Relaxed structures: C2/c Y2GeO5(10-1) on P42/mnm SnO2(110)

1 cell of Y2GeO5(10-1) on 4 of SnO2(110), with [010] along [1-10]; the film is strained by −0.5% and −1.2% in the plane and +0.6% along its normal. The learned potential PET-MAD placed the film on the substrate, for up to three pairs of terminations. DFT then relaxed up to 6 Å on each side of the interface, with the rest of the substrate held and the rest of the film rigid, and the same atoms of each slab alone.

The interface (16 Ge, 176 O, 48 Sn and 32 Y atoms), relaxed in r2SCAN+rVV10:
272
Lattice="0 6.7203 0 -12.8193 0 0 0 0 53.76" pbc="T T F"
O -9.616 0 6.679
O -6.411 0 6.679
O -3.206 0 6.679
O -0.001 0 6.679
O -11.218 4.6 7.85
O -8.013 4.6 7.85
O -4.808 4.6 7.85
O -1.603 4.6 7.85
Sn -11.217 6.716 7.845
Sn -8.012 6.716 7.845
Sn -4.808 6.716 7.845
Sn -1.603 6.716 7.845
O -11.217 2.111 7.852
O -8.012 2.111 7.852
O -4.807 2.111 7.852
O -1.602 2.111 7.852
Sn -9.616 3.356 8.115
Sn -6.411 3.356 8.115
Sn -3.206 3.356 8.115
Sn -0.001 3.356 8.115
O -12.818 6.716 9.292
O -9.613 6.716 9.292
O -6.408 6.716 9.292
O -3.203 6.716 9.292
O -9.615 3.359 10.108
O -6.41 3.359 10.108
O -3.205 3.359 10.108
O 0 3.359 10.108
Sn -9.615 6.718 11.339
Sn -6.41 6.718 11.339
Sn -3.205 6.718 11.339
Sn 0 6.718 11.339
O -11.217 1.313 11.385
O -8.012 1.313 11.385
O -4.807 1.313 11.385
O -1.602 1.313 11.385
Sn -11.217 3.358 11.428
Sn -8.012 3.358 11.428
Sn -4.808 3.358 11.428
Sn -1.603 3.358 11.428
O -11.217 5.403 11.387
O -8.012 5.403 11.387
O -4.807 5.403 11.387
O -1.603 5.403 11.387
O -9.614 3.36 12.684
O -6.41 3.36 12.684
O -3.205 3.36 12.684
O 0 3.36 12.684
O -9.614 0 13.432
O -6.41 0 13.432
O -3.205 0 13.432
O 0 0 13.432
Sn -11.217 0 14.739
Sn -8.012 0 14.739
Sn -4.807 0 14.739
Sn -1.602 0 14.739
O -11.217 2.054 14.739
O -8.012 2.054 14.739
O -4.807 2.054 14.739
O -1.602 2.054 14.739
Sn -9.614 3.36 14.739
Sn -6.41 3.36 14.739
Sn -3.205 3.36 14.739
Sn 0 3.36 14.739
O -11.217 4.666 14.739
O -8.012 4.666 14.739
O -4.807 4.666 14.739
O -1.602 4.666 14.739
O -9.614 0 16.045
O -6.41 0 16.045
O -3.205 0 16.045
O 0 0 16.045
O -9.614 3.36 16.793
O -6.41 3.36 16.793
O -3.205 3.36 16.793
O 0 3.36 16.793
Sn -9.614 0 18.099
Sn -6.41 0 18.099
Sn -3.205 0 18.099
Sn 0 0 18.099
O -11.217 1.306 18.099
O -8.012 1.306 18.099
O -4.807 1.306 18.099
O -1.602 1.306 18.099
Sn -11.217 3.36 18.099
Sn -8.012 3.36 18.099
Sn -4.807 3.36 18.099
Sn -1.602 3.36 18.099
O -11.217 5.414 18.099
O -8.012 5.414 18.099
O -4.807 5.414 18.099
O -1.602 5.414 18.099
O -9.614 3.36 19.405
O -6.41 3.36 19.405
O -3.205 3.36 19.405
O 0 3.36 19.405
O -9.614 0 20.153
O -6.41 0 20.153
O -3.205 0 20.153
O 0 0 20.153
Sn -8.017 0.008 21.402
Sn -4.805 0.003 21.441
O -1.598 2.038 21.426
O -8.004 2.053 21.428
O -8.007 4.679 21.43
O -1.595 4.663 21.434
Sn -11.214 6.713 21.442
Sn -1.607 6.709 21.401
O -11.214 2.046 21.492
O -4.818 2.054 21.476
Sn -0.01 3.346 21.5
Sn -9.603 3.364 21.487
Sn -6.419 3.369 21.498
Sn -3.193 3.351 21.49
O -11.228 4.661 21.476
O -4.804 4.669 21.493
O -3.172 0.009 22.733
O -0.037 0.008 22.715
O -9.582 6.708 22.734
O -6.446 6.713 22.715
O -3.119 3.329 23.527
O -9.531 3.37 23.523
O -0.055 3.313 23.581
O -6.462 3.387 23.578
O -4.752 1.349 24.63
O -11.163 5.358 24.605
Sn -6.396 0.152 24.697
O -4.877 5.482 24.741
Sn -12.806 6.558 24.694
Sn -9.666 0.012 24.753
O -11.282 1.224 24.76
O -8.081 1.321 24.848
Sn -11.168 3.299 24.821
Sn -4.754 3.41 24.821
Sn -3.256 6.689 24.75
O -1.669 5.382 24.858
Sn -7.984 3.395 25.049
Sn -1.575 3.301 25.063
O -1.58 1.157 25.211
O -7.986 5.541 25.205
O -12.652 3.237 26.234
O -9.659 3.341 26.153
O -3.252 3.378 26.161
O -6.241 3.477 26.227
O -6.323 0.649 26.699
O -12.707 6.032 26.683
O -9.98 6.706 26.927
O -3.583 6.683 26.918
Y -1.561 0.364 27.624
Y -7.965 6.22 27.611
Ge -4.963 0.566 27.802
Ge -11.357 6.073 27.802
O -1.419 2.353 28.117
O -7.83 4.237 28.137
Y -12.14 2.725 28.563
Y -5.726 3.894 28.569
O -4.649 1.937 28.816
O -11.052 4.684 28.794
O -12.227 0.444 28.889
O -5.823 6.171 28.872
O -10.08 2.185 29.443
O -3.656 4.44 29.437
O -8.727 6.346 29.748
O -2.314 0.272 29.756
Y -2.589 2.543 29.871
Y -9.006 4.074 29.883
Ge -9.457 1.019 30.576
O -0.368 2.365 30.621
O -6.772 4.266 30.627
Ge -3.046 5.6 30.583
Y -0.065 0.072 31.108
Y -6.479 6.55 31.102
O -7.96 1.646 31.231
O -1.553 4.984 31.251
O -10.695 0.544 31.683
O -4.294 6.076 31.677
O -2.847 2.669 32.106
O -9.255 3.948 32.122
O -5.599 1.632 32.374
O -12.008 4.984 32.354
Y -0.696 3.26 32.606
Y -7.097 3.363 32.604
O -0.371 0.961 33.086
Ge -4.166 2.282 33.14
Ge -10.58 4.354 33.141
O -6.791 5.658 33.082
Y -11.05 0.746 33.907
Y -4.644 5.897 33.899
O -11.321 2.987 33.981
O -4.89 3.651 33.977
O -3.686 1.182 34.407
O -2.474 5.442 34.45
O -10.094 5.463 34.402
O -8.887 1.167 34.451
O -1.271 2.972 34.885
O -7.663 3.641 34.88
Y -1.519 0.725 34.959
Y -7.932 5.883 34.95
Ge -8.406 2.272 35.717
Ge -1.999 4.341 35.719
O -12.192 0.962 35.775
O -5.793 5.667 35.772
Y -11.889 3.262 36.254
Y -5.473 3.367 36.252
O -0.557 5.023 36.441
O -6.967 1.659 36.485
O -9.715 2.635 36.782
O -3.29 3.935 36.794
O -1.838 0.627 37.209
O -8.265 6.05 37.196
O -4.586 1.602 37.503
O -10.996 4.961 37.552
Y -12.483 0.003 37.737
Y -6.082 6.621 37.739
O -12.177 2.298 38.216
O -5.758 4.321 38.22
Ge -3.147 0.994 38.274
Ge -9.552 5.642 38.274
Y -10.03 2.537 39.032
Y -3.617 4.106 39.041
O -10.276 0.29 39.11
O -3.888 6.347 39.115
O -2.661 2.102 39.535
O -9.072 4.542 39.541
O -7.861 2.082 39.583
O -1.454 4.527 39.585
O -0.23 0.281 40.014
O -6.657 6.332 40.018
Y -0.499 2.523 40.083
Y -6.905 4.085 40.093
Ge -7.385 0.981 40.852
O -11.179 2.307 40.905
O -4.759 4.322 40.908
Ge -0.973 5.632 40.85
Y -10.859 0.007 41.386
Y -4.455 6.622 41.388
O -5.943 1.663 41.574
O -12.353 5.019 41.618
O -2.27 6.013 41.934
O -8.667 0.621 41.959
O -0.819 2.652 42.297
O -7.218 3.997 42.306
O -9.98 5.018 42.645
O -3.572 1.589 42.702
Y -11.458 3.268 42.851
Y -5.045 3.372 42.858
O -11.197 0.904 43.388
Ge -2.112 2.286 43.368
Ge -8.524 4.375 43.353
O -4.814 5.737 43.379
O -9.275 2.971 44.118
O -2.873 3.699 44.105
Y -2.615 5.953 44.238
Y -9.009 0.731 44.262
O -1.652 1.232 44.678
O -8.077 5.439 44.66
O -12.107 3.05 45.003
O -5.693 3.591 45.007
Y -12.26 0.807 45.248
O -6.96 1.084 45.249
O -0.563 5.567 45.18
Y -5.865 5.831 45.246
O -10.244 1.182 46.042
O -3.84 5.5 46.028
Ge -6.438 2.474 46.212
Ge -0.034 4.201 46.171
Y -9.835 3.274 46.307
Y -3.422 3.411 46.309
O -7.771 3.295 46.94
O -1.359 3.409 46.941
O -11.396 4.639 47.014
O -4.985 2.098 47.088

The strained slab of C2/c Y2GeO5(10-1) alone (16 Ge, 80 O and 32 Y atoms), relaxed in r2SCAN+rVV10:
128
Lattice="0 6.7203 0 -12.8193 0 0 0 0 33.6" pbc="T T F"
O -3.785 0.039 6.841
O -6.579 1.233 6.766
O -0.168 5.387 6.756
O -10.194 6.58 6.844
Y -1.725 0.038 7.443
Y -8.134 6.574 7.445
Ge -5.121 0.806 7.613
Ge -11.53 5.804 7.609
O -1.309 2.121 7.752
O -7.723 4.49 7.752
Y -12.115 2.473 8.539
Y -5.709 4.131 8.534
O -4.593 2.171 8.606
O -11.002 4.434 8.595
O -12.263 0.235 8.781
O -5.854 6.369 8.778
O -9.908 2.061 9.119
O -3.501 4.549 9.11
Y -2.537 2.554 9.535
Y -8.949 4.058 9.537
O -2.275 0.304 9.652
O -8.684 6.305 9.654
Ge -9.446 0.989 10.412
O -0.35 2.359 10.402
O -6.761 4.245 10.399
Ge -3.038 5.619 10.405
Y -6.514 6.607 10.924
Y -0.103 6.716 10.926
O -7.984 1.653 11.103
O -1.578 4.949 11.096
O -10.742 0.608 11.475
O -4.334 5.995 11.47
O -2.885 2.635 11.829
O -9.295 3.966 11.838
O -5.621 1.613 12.195
O -12.033 4.983 12.18
Y -0.704 3.249 12.393
Y -7.105 3.352 12.391
O -0.379 0.95 12.873
Ge -4.174 2.271 12.928
Ge -10.588 4.343 12.928
O -6.799 5.647 12.87
Y -11.058 0.735 13.694
Y -4.652 5.886 13.686
O -11.329 2.976 13.768
O -4.898 3.64 13.764
O -8.895 1.156 14.238
O -3.694 1.171 14.194
O -2.482 5.431 14.237
O -10.102 5.452 14.189
Y -1.527 0.714 14.746
O -1.279 2.961 14.672
O -7.671 3.63 14.667
Y -7.94 5.872 14.737
Ge -8.414 2.261 15.504
Ge -2.007 4.33 15.506
O -12.2 0.951 15.562
O -5.801 5.656 15.559
Y -11.897 3.251 16.041
Y -5.481 3.356 16.04
O -0.565 5.012 16.228
O -6.975 1.648 16.272
O -9.723 2.624 16.57
O -3.298 3.924 16.581
O -1.846 0.617 16.996
O -8.273 6.039 16.983
O -4.594 1.591 17.29
O -11.004 4.95 17.339
Y -6.09 6.61 17.526
Y -12.491 6.712 17.524
O -12.185 2.287 18.003
O -5.766 4.31 18.007
Ge -3.155 0.983 18.061
Ge -9.56 5.631 18.061
Y -10.038 2.526 18.82
Y -3.625 4.095 18.828
O -10.284 0.279 18.897
O -3.896 6.336 18.902
O -2.669 2.091 19.323
O -9.08 4.531 19.328
O -7.869 2.071 19.37
O -1.462 4.516 19.372
O -0.238 0.27 19.801
O -6.665 6.322 19.805
Y -0.507 2.512 19.871
Y -6.913 4.074 19.88
Ge -7.393 0.97 20.639
Ge -0.981 5.621 20.638
O -11.187 2.296 20.692
O -4.767 4.311 20.695
Y -4.463 6.612 21.175
Y -10.867 6.717 21.173
O -5.951 1.652 21.362
O -12.361 5.008 21.406
O -8.675 0.61 21.747
O -2.278 6.002 21.721
O -0.827 2.641 22.084
O -7.226 3.986 22.093
O -9.989 5.007 22.432
O -3.58 1.578 22.489
Y -11.466 3.257 22.638
Y -5.053 3.361 22.645
Ge -8.532 4.364 23.14
O -11.205 0.893 23.176
Ge -2.12 2.275 23.155
O -4.822 5.726 23.167
O -9.284 2.96 23.905
O -2.881 3.688 23.892
Y -9.017 0.72 24.049
Y -2.623 5.942 24.025
O -8.085 5.428 24.447
O -1.66 1.221 24.466
O -12.115 3.039 24.79
O -5.701 3.58 24.794
Y -12.268 0.796 25.035
O -6.968 1.073 25.036
O -0.571 5.556 24.967
Y -5.873 5.82 25.033
O -10.252 1.171 25.83
O -3.848 5.489 25.815
Ge -6.446 2.463 25.999
Ge -0.042 4.19 25.958
Y -9.843 3.263 26.094
Y -3.43 3.4 26.096
O -7.779 3.284 26.727
O -1.367 3.398 26.728
O -11.404 4.628 26.802
O -4.993 2.087 26.875
